Relaxed structures from a DFT study of B on Ge's site next to interstitial F in Ge (Fd-3m); at the measured lattice

They can include metastable forms, forms that only their symmetry keeps from distorting, and reference structures, such as a clean host or a free molecule. Many lattices were held, and may come from another functional. Learned potentials proposed many of the starting structures, and made any amorphous part.

A supercell with the defect (1 B and 439 Ge atoms, charge -1), relaxed in r2SCAN:
440
Lattice="-14.1427 8.4867 16.9735 -8.4855 -16.9732 -14.1446 5.6571 -5.6578 22.6313" pbc="T T T"
Ge -7.776 -13.433 -10.611
Ge -12.02 -14.849 -9.196
Ge -7.778 -16.267 -7.78
Ge -10.605 -13.428 -7.788
Ge -6.364 -17.68 -6.364
Ge -9.191 -14.848 -6.368
Ge -12.021 -12.02 -6.367
Ge -6.364 -12.022 -6.366
Ge -13.436 -13.436 -4.952
Ge -7.779 -13.436 -4.95
Ge -10.607 -10.607 -4.952
Ge -4.951 -10.607 -4.951
Ge -12.023 -14.851 -3.535
Ge -6.365 -14.851 -3.535
Ge -14.848 -12.023 -3.535
Ge -9.194 -12.022 -3.535
Ge -12.02 -9.194 -3.536
Ge -6.366 -9.193 -3.535
Ge -3.537 -6.364 -3.535
Ge -7.78 -16.266 -2.121
Ge -10.607 -13.438 -2.122
Ge -4.952 -13.437 -2.122
Ge -13.434 -10.608 -2.12
Ge -7.778 -10.61 -2.121
Ge -10.607 -7.78 -2.12
Ge -4.95 -7.782 -2.121
Ge -2.122 -4.952 -2.122
Ge -6.362 -17.679 -0.705
Ge -9.189 -14.849 -0.706
Ge -12.017 -12.022 -0.702
Ge -6.361 -12.022 -0.705
Ge -14.852 -9.193 -0.707
Ge -9.191 -9.194 -0.704
Ge -3.535 -9.195 -0.704
Ge -6.363 -6.365 -0.704
Ge -3.535 -3.539 -0.703
Ge -10.604 -16.266 0.707
Ge -4.949 -16.264 0.71
Ge -13.436 -13.438 0.706
Ge -7.775 -13.438 0.71
Ge -16.266 -10.608 0.707
Ge -10.598 -10.611 0.716
Ge -4.946 -10.611 0.712
Ge -13.438 -7.778 0.707
Ge -7.775 -7.783 0.71
Ge -2.12 -7.783 0.71
Ge -10.607 -4.952 0.708
Ge -4.948 -4.96 0.715
Ge -2.122 -2.122 0.706
Ge -9.19 -17.68 2.122
Ge -12.019 -14.851 2.122
Ge -6.359 -14.849 2.127
Ge -14.849 -12.021 2.123
Ge -9.175 -12.02 2.14
Ge -3.536 -12.024 2.136
Ge -17.676 -9.194 2.122
Ge -12.02 -9.192 2.123
Ge -6.362 -9.197 2.13
Ge -14.851 -6.361 2.122
Ge -9.191 -6.366 2.123
Ge -3.539 -6.383 2.138
Ge -6.363 -3.537 2.123
Ge -0.709 -3.538 2.123
Ge -3.535 -0.706 2.123
Ge -4.95 -19.092 3.538
Ge -7.779 -16.265 3.536
Ge -10.604 -13.438 3.538
Ge -19.091 -10.609 3.536
Ge -13.433 -10.609 3.536
Ge -21.922 -7.779 3.535
Ge -16.263 -7.779 3.536
Ge -10.603 -7.782 3.538
Ge -13.433 -4.951 3.536
Ge -7.775 -4.954 3.538
Ge -2.123 -4.955 3.538
Ge -10.605 -2.123 3.536
Ge -4.948 -2.123 3.536
Ge -2.12 0.708 3.535
Ge -4.953 -13.438 3.553
Ge -7.745 -10.618 3.569
Ge -2.123 -10.608 3.554
Ge -4.942 -7.813 3.568
Ge -14.848 -9.195 4.95
Ge -17.679 -6.364 4.949
Ge -14.851 -3.535 4.948
Ge -6.363 -0.708 4.95
Ge -3.534 -20.507 4.952
Ge -6.359 -17.675 4.955
Ge -9.186 -14.846 4.955
Ge -3.518 -14.792 5.01
Ge -17.678 -12.024 4.952
Ge -12.018 -12.022 4.952
Ge -6.304 -12.005 5.012
Ge -3.553 -9.253 5.011
Ge -20.507 -9.194 4.95
Ge -9.183 -9.197 4.952
Ge -12.019 -6.367 4.95
Ge -6.361 -6.374 4.953
Ge -0.714 -6.372 4.956
Ge -9.19 -3.538 4.951
Ge -3.536 -3.539 4.953
Ge -0.707 -0.708 4.951
Ge -10.604 -16.263 6.363
Ge -4.951 -16.249 6.363
Ge -13.434 -13.438 6.365
Ge -7.761 -13.439 6.363
Ge -16.265 -10.608 6.364
Ge -10.6 -10.611 6.367
Ge -19.093 -7.778 6.364
Ge -13.436 -7.779 6.365
Ge -7.746 -7.814 6.373
Ge -2.122 -7.799 6.365
Ge -10.599 -4.958 6.365
Ge -4.947 -4.958 6.368
Ge 0.703 -4.955 6.365
Ge -16.265 -4.95 6.364
Ge -13.436 -2.123 6.364
Ge -7.779 -2.122 6.365
Ge -2.121 -2.124 6.364
Ge -4.95 0.709 6.364
Ge -2.295 -13.266 6.539
Ge -4.776 -10.782 6.539
Ge -9.176 -17.662 7.783
Ge -3.536 -17.667 7.782
Ge -12.018 -14.85 7.781
Ge -6.304 -14.791 7.796
Ge -14.848 -12.023 7.781
Ge -9.177 -12.022 7.779
B -3.533 -12.022 7.781
Ge -6.304 -9.253 7.763
Ge -0.766 -9.253 7.799
Ge -17.679 -9.192 7.78
Ge -12.018 -9.195 7.779
Ge -20.507 -6.364 7.779
Ge -14.85 -6.363 7.779
Ge -9.175 -6.382 7.777
Ge -3.535 -6.379 7.78
Ge -17.678 -3.535 7.779
Ge -12.018 -3.538 7.779
Ge -6.361 -3.538 7.779
Ge -0.708 -3.538 7.781
Ge -14.85 -0.706 7.779
Ge -9.193 -0.706 7.78
Ge -3.535 -0.708 7.78
Ge -6.365 2.123 7.78
Ge -4.777 -13.264 9.018
Ge -2.295 -10.782 9.021
Ge -4.949 -19.089 9.191
Ge -7.746 -16.232 9.184
Ge -2.12 -16.249 9.196
Ge -10.601 -13.434 9.191
Ge -19.094 -10.608 9.193
Ge -13.435 -10.607 9.194
Ge -7.761 -10.608 9.195
Ge -16.265 -7.778 9.194
Ge -10.604 -7.781 9.195
Ge -4.95 -7.798 9.195
Ge 0.673 -7.813 9.186
Ge -19.092 -4.951 9.193
Ge -13.436 -4.95 9.194
Ge -7.776 -4.954 9.195
Ge -2.124 -4.956 9.191
Ge -16.264 -2.122 9.193
Ge -10.607 -2.121 9.194
Ge -4.951 -2.121 9.194
Ge 0.707 -2.122 9.194
Ge -13.436 0.706 9.193
Ge -7.779 0.708 9.194
Ge -2.122 0.71 9.193
Ge -3.553 -14.79 10.548
Ge -6.304 -12.041 10.548
Ge -0.767 -12.007 10.55
Ge -3.518 -9.255 10.55
Ge -3.536 -20.506 10.608
Ge -6.36 -17.67 10.606
Ge -9.183 -14.848 10.607
Ge -17.683 -12.026 10.609
Ge -12.02 -12.023 10.608
Ge -14.851 -9.194 10.609
Ge -9.187 -9.2 10.604
Ge -17.678 -6.364 10.609
Ge -12.021 -6.366 10.608
Ge -6.36 -6.373 10.604
Ge -0.71 -6.373 10.608
Ge -14.849 -3.535 10.609
Ge -9.192 -3.537 10.607
Ge -3.536 -3.538 10.608
Ge 2.121 -3.537 10.61
Ge -17.678 -0.706 10.608
Ge -12.021 -0.707 10.609
Ge -6.365 -0.707 10.609
Ge -0.708 -0.706 10.609
Ge -14.852 2.121 10.606
Ge -9.192 2.122 10.609
Ge -7.774 -19.089 12.019
Ge -10.603 -16.264 12.019
Ge -4.94 -16.232 11.988
Ge -13.436 -13.437 12.022
Ge -7.745 -13.428 11.99
Ge -2.121 -13.439 12.005
Ge -16.266 -10.61 12.022
Ge -10.605 -10.608 12.02
Ge -4.952 -10.609 12.004
Ge 0.673 -10.618 11.989
Ge -19.093 -7.779 12.023
Ge -13.435 -7.781 12.022
Ge -7.78 -7.781 12.022
Ge -2.131 -7.813 11.99
Ge -16.264 -4.95 12.023
Ge -10.607 -4.952 12.022
Ge -4.953 -4.955 12.02
Ge 0.704 -4.954 12.019
Ge -13.436 -2.122 12.024
Ge -7.779 -2.123 12.022
Ge -2.124 -2.122 12.022
Ge -16.265 0.708 12.023
Ge -10.607 0.707 12.023
Ge -4.951 0.706 12.022
Ge -13.438 3.537 12.022
Ge -7.779 3.536 12.023
Ge -9.192 -17.68 13.436
Ge -3.537 -17.662 13.419
Ge -12.018 -14.85 13.437
Ge -6.362 -14.849 13.429
Ge -0.71 -14.847 13.43
Ge -14.847 -12.023 13.438
Ge -9.175 -12.024 13.42
Ge -3.536 -12.023 13.425
Ge -17.677 -9.193 13.439
Ge -12.018 -9.195 13.438
Ge -6.359 -9.198 13.431
Ge -0.709 -9.196 13.429
Ge -14.849 -6.365 13.439
Ge -9.19 -6.366 13.437
Ge -3.533 -6.382 13.42
Ge 2.121 -6.367 13.436
Ge -17.68 -3.535 13.438
Ge -12.02 -3.536 13.438
Ge -6.361 -3.537 13.437
Ge -0.707 -3.537 13.437
Ge -14.851 -0.707 13.438
Ge -9.191 -0.707 13.439
Ge -3.533 -0.707 13.438
Ge -12.024 2.122 13.438
Ge -6.363 2.122 13.439
Ge -9.194 4.951 13.438
Ge -7.776 -16.263 14.847
Ge -2.121 -16.263 14.847
Ge -10.598 -13.435 14.843
Ge -4.948 -13.435 14.846
Ge 0.704 -13.438 14.848
Ge -7.776 -10.608 14.848
Ge -2.125 -10.611 14.846
Ge -4.95 -7.782 14.848
Ge 0.703 -7.783 14.847
Ge -2.123 -4.96 14.844
Ge -16.264 -13.436 14.852
Ge -19.094 -10.609 14.85
Ge -13.435 -10.607 14.852
Ge -16.265 -7.779 14.851
Ge -10.606 -7.779 14.852
Ge -13.437 -4.95 14.851
Ge -7.778 -4.951 14.852
Ge -16.266 -2.122 14.852
Ge -10.608 -2.122 14.851
Ge -4.949 -2.122 14.851
Ge 0.708 -2.123 14.851
Ge -13.438 0.707 14.853
Ge -7.779 0.707 14.851
Ge -10.609 3.536 14.852
Ge -13.436 6.364 14.851
Ge -14.849 -14.853 16.266
Ge -9.191 -14.852 16.265
Ge -3.536 -14.849 16.264
Ge -17.678 -12.02 16.27
Ge -12.017 -12.023 16.263
Ge -6.362 -12.024 16.264
Ge -0.708 -12.021 16.264
Ge -14.85 -9.193 16.268
Ge -9.191 -9.196 16.265
Ge -3.533 -9.196 16.265
Ge 2.12 -9.193 16.265
Ge -17.677 -6.363 16.268
Ge -12.022 -6.365 16.268
Ge -6.362 -6.367 16.265
Ge -0.706 -6.366 16.265
Ge -14.85 -3.536 16.268
Ge -9.195 -3.537 16.27
Ge -3.534 -3.54 16.263
Ge 2.124 -3.535 16.267
Ge -12.022 -0.708 16.268
Ge -6.364 -0.707 16.266
Ge -14.85 2.12 16.269
Ge -9.193 2.122 16.268
Ge -12.021 4.95 16.268
Ge -10.606 -16.266 17.68
Ge -13.436 -13.436 17.679
Ge -7.778 -13.438 17.68
Ge -2.122 -13.437 17.68
Ge -16.268 -10.599 17.689
Ge -10.609 -10.606 17.681
Ge -4.95 -10.609 17.68
Ge 0.706 -10.608 17.679
Ge -13.44 -7.776 17.685
Ge -7.781 -7.778 17.68
Ge -2.121 -7.781 17.68
Ge 3.534 -7.779 17.679
Ge -4.952 -4.95 17.68
Ge 0.707 -4.951 17.68
Ge -16.266 -4.948 17.686
Ge -10.617 -4.948 17.689
Ge -13.438 -2.122 17.684
Ge -7.78 -2.121 17.68
Ge -2.122 -2.122 17.678
Ge -10.607 0.706 17.681
Ge -4.95 0.707 17.68
Ge -13.435 3.535 17.681
Ge -7.778 3.536 17.68
Ge -12.02 -14.851 19.096
Ge -14.849 -12.02 19.096
Ge -9.192 -12.023 19.095
Ge -3.535 -12.023 19.096
Ge -17.675 -9.176 19.114
Ge -12.023 -9.192 19.097
Ge -6.363 -9.194 19.096
Ge -0.706 -9.194 19.096
Ge -14.852 -6.362 19.104
Ge -9.195 -6.364 19.097
Ge -3.534 -6.365 19.096
Ge 2.122 -6.365 19.096
Ge -12.039 -3.539 19.114
Ge -6.364 -3.535 19.096
Ge -0.705 -3.535 19.097
Ge -14.855 -0.714 19.102
Ge -9.194 -0.71 19.097
Ge -3.535 -0.706 19.096
Ge -12.023 2.119 19.097
Ge -6.363 2.121 19.096
Ge -16.265 -13.436 20.509
Ge -10.608 -13.435 20.511
Ge -13.44 -10.604 20.512
Ge -7.78 -10.607 20.511
Ge -2.121 -10.609 20.511
Ge -10.613 -7.776 20.512
Ge -4.951 -7.779 20.51
Ge 0.707 -7.78 20.512
Ge -16.273 -7.745 20.542
Ge -13.47 -4.942 20.542
Ge -7.781 -4.949 20.51
Ge -2.122 -4.949 20.51
Ge 3.535 -4.95 20.51
Ge -10.612 -2.122 20.512
Ge -4.951 -2.121 20.509
Ge 0.709 -2.117 20.509
Ge -13.439 0.706 20.511
Ge -7.779 0.706 20.51
Ge -10.61 3.535 20.51
Ge -13.436 6.364 20.509
Ge -14.851 -14.85 21.925
Ge -12.023 -12.02 21.926
Ge -6.365 -12.022 21.925
Ge -14.853 -9.184 21.927
Ge -9.195 -9.192 21.925
Ge -3.537 -9.194 21.925
Ge -12.029 -6.362 21.927
Ge -6.365 -6.364 21.925
Ge -0.709 -6.365 21.925
Ge 4.95 -6.364 21.925
Ge -9.195 -3.537 21.926
Ge -3.533 -3.532 21.926
Ge 2.121 -3.533 21.926
Ge -12.028 -0.713 21.93
Ge -6.364 -0.707 21.925
Ge -9.194 2.119 21.927
Ge -12.024 4.949 21.927
Ge -14.91 -3.555 21.986
Ge -13.436 -13.437 23.339
Ge -16.267 -10.603 23.341
Ge -10.615 -10.6 23.341
Ge -7.779 -7.779 23.339
Ge -2.122 -7.781 23.339
Ge -13.47 -7.746 23.347
Ge -4.949 -4.95 23.338
Ge -10.613 -4.948 23.342
Ge 0.705 -4.949 23.338
Ge -13.456 -2.12 23.338
Ge -7.779 -2.121 23.339
Ge -2.114 -2.113 23.337
Ge -10.611 0.704 23.339
Ge -4.95 0.708 23.338
Ge -7.78 3.536 23.338
Ge -14.908 -6.306 24.738
Ge -14.85 -12.02 24.753
Ge -12.039 -9.177 24.75
Ge -6.362 -9.194 24.753
Ge -9.194 -6.363 24.753
Ge -3.533 -6.365 24.753
Ge -12.035 -3.536 24.755
Ge -6.364 -3.535 24.754
Ge -0.704 -3.533 24.753
Ge -9.197 -0.71 24.755
Ge -3.534 -0.706 24.755
Ge -12.039 2.103 24.756
Ge -6.365 2.122 24.754
Ge -13.439 -10.606 26.167
Ge -10.612 -7.778 26.166
Ge -13.454 -4.952 26.17
Ge -7.78 -4.951 26.166
Ge -2.119 -4.95 26.166
Ge -10.615 -2.125 26.165
Ge -4.95 -2.122 26.166
Ge -7.781 0.707 26.166
Ge -10.616 3.527 26.165
Ge -14.853 -9.187 27.578
Ge -12.026 -6.36 27.578
Ge -6.364 -6.365 27.581
Ge -9.194 -3.534 27.581
Ge -3.535 -3.536 27.582
Ge -12.029 -0.71 27.58
Ge -6.364 -0.706 27.583
Ge -9.193 2.12 27.583
Ge -13.435 -7.779 28.995
Ge -10.609 -4.951 28.994
Ge -4.95 -4.95 28.996
Ge -7.778 -2.123 28.995
Ge -2.121 -2.121 28.995
Ge -10.611 0.703 28.993
Ge -4.948 0.707 28.995
Ge -12.039 -3.533 30.394
Ge -6.363 -3.536 30.411
Ge -9.194 -0.709 30.409
Ge -3.534 -0.708 30.411
Ge -10.616 -2.124 31.817
Ge -4.95 -2.123 31.825
Ge -7.781 0.707 31.824
Ge -10.609 3.535 31.824
Ge -6.363 -0.707 33.24
Ge -9.193 2.123 33.24
Ge -4.951 0.708 34.655
Ge -9.194 -0.706 36.07
